Relaxed crystal structures

NaLiS (P-62m), relaxed in r2SCAN:
{"group": "P-62m", "cell": {"a": 6.635, "c": 4.053}, "sites": [["S", "1a", 0, 0, 0], ["S", "2d", "1/3", "2/3", 0.5], ["Li", "3g", 0.2582, 0, 0.5], ["Na", "3f", 0.5772, 0, 0]]}

Na5InS4 (I222), relaxed in r2SCAN:
{"group": "I222", "cell": {"a": 6.97, "b": 10.561, "c": 6.767}, "sites": [["In", "2a", 0, 0, 0], ["Na", "2c", 0, 0, 0.5], ["S", "8k", 0.2294, 0.1135, 0.216], ["Na", "8k", 0.1259, 0.3576, 0.2909]]}

Na5InS4 (C2), relaxed in r2SCAN:
{"group": "C2", "cell": {"a": 12.383, "b": 6.861, "c": 6.947, "beta": 122.64}, "sites": [["In", "2a", 0, 0.265, 0], ["S", "4c", 0.1151, 0.0222, 0.3192], ["S", "4c", 0.8924, 0.4744, 0.1382], ["Na", "4c", 0.1476, 0.8535, 0.9945], ["Na", "2b", 0, 0.2124, 0.5], ["Na", "4c", 0.1365, 0.6346, 0.4668]]}

Na5InS4 (P-421c), relaxed in r2SCAN:
{"group": "P-42_1c", "cell": {"a": 8.64, "c": 6.68}, "sites": [["In", "2a", 0, 0, 0], ["Na", "2b", 0, 0, 0.5], ["S", "8e", 0.071, 0.2215, 0.2217], ["Na", "8e", 0.3209, 0.1583, 0.4945]]}

Na5InS4 (P21212), relaxed in r2SCAN:
{"group": "P2_12_12", "cell": {"a": 6.938, "b": 10.249, "c": 6.851}, "sites": [["In", "2a", 0, 0, 0.7701], ["Na", "2b", 0, 0.5, 0.2929], ["S", "4c", 0.7972, 0.1219, 0.5278], ["S", "4c", 0.7526, 0.8931, 0.9768], ["Na", "4c", 0.6523, 0.1451, 0.1372], ["Na", "4c", 0.853, 0.8554, 0.3541]]}

Na5InS4 (P21), relaxed in r2SCAN:
{"group": "P2_1", "cell": {"a": 6.807, "b": 10.098, "c": 6.953, "beta": 89.81}, "sites": [["In", "2a", 0.7589, 0, 0.719], ["Na", "2a", 0.2679, 0.2391, 0.7805], ["S", "2a", 0.9659, 0.1132, 0.9635], ["S", "2a", 0.5129, 0.1226, 0.5258], ["S", "2a", 0.5394, 0.8579, 0.9277], ["S", "2a", 0.9675, 0.8899, 0.4744], ["Na", "2a", 0.1123, 0.1484, 0.3501], ["Na", "2a", 0.6127, 0.0877, 0.1535], ["Na", "2a", 0.1481, 0.8742, 0.0695], ["Na", "2a", 0.3468, 0.8697, 0.5805]]}

Na5TlS4 (P21212), relaxed in r2SCAN:
{"group": "P2_12_12", "cell": {"a": 7.005, "b": 10.197, "c": 6.918}, "sites": [["Tl", "2a", 0, 0, 0.7726], ["Na", "2b", 0, 0.5, 0.2935], ["S", "4c", 0.7918, 0.1218, 0.5205], ["S", "4c", 0.7455, 0.8905, 0.9813], ["Na", "4c", 0.6519, 0.1436, 0.1361], ["Na", "4c", 0.8552, 0.8561, 0.3558]]}

Na5InS4 (Pmn21), relaxed in r2SCAN:
{"group": "Pmn2_1", "cell": {"a": 9.363, "b": 7.357, "c": 7.044}, "sites": [["Na", "2a", 0, 0.1544, 0], ["Na", "4b", 0.1854, 0.556, 0.3256], ["Na", "4b", 0.2104, 0.1185, 0.5097], ["In", "2a", 0, 0.668, 0.7626], ["S", "2a", 0, 0.3457, 0.6539], ["S", "2a", 0, 0.761, 0.0983], ["S", "4b", 0.2336, 0.773, 0.6416]]}

Na5TlS4 (Pmn21), relaxed in r2SCAN:
{"group": "Pmn2_1", "cell": {"a": 9.529, "b": 7.369, "c": 7.021}, "sites": [["Na", "2a", 0, 0.1571, 0], ["Na", "4b", 0.1799, 0.5518, 0.3326], ["Na", "4b", 0.2128, 0.115, 0.5129], ["Tl", "2a", 0, 0.6643, 0.7699], ["S", "2a", 0, 0.3379, 0.6462], ["S", "2a", 0, 0.7698, 0.1115], ["S", "4b", 0.2381, 0.7693, 0.644]]}
